Relaxed structures from a DFT study of the gas-phase abstraction WF6 + SiH3 → WF5 + SiH3F

They can include metastable forms and fragments. Learned potentials proposed many of the starting structures.

The products' complex (6 F, 3 H, 1 Si and 1 W atoms, doublet), relaxed in ωB97X-D3(BJ):
11
pbc="F F F"
W 0.933 0.086 1.117
F 2.602 0.453 1.812
F 0.131 1.735 1.198
F 0.3 -0.328 2.847
F -1.029 -0.319 0.133
F 1.451 0.477 -0.683
F 1.078 -1.702 0.728
Si -1.298 -0.127 -1.507
H -2.725 -0.48 -1.646
H -1.032 1.288 -1.809
H -0.409 -1.082 -2.188

The reactants' complex (6 F, 3 H, 1 Si and 1 W atoms, doublet), relaxed in ωB97X-D3(BJ):
11
pbc="F F F"
W -0.495 -1.323 0.879
F 0.811 -1.981 1.988
F -0.291 0.339 1.628
F -1.767 -1.737 2.134
F -1.801 -0.666 -0.229
F 0.782 -0.918 -0.379
F -0.697 -2.986 0.13
Si 1.038 2.265 -1.243
H -0.369 1.829 -1.041
H 1.094 3.717 -1.562
H 1.695 1.46 -2.306
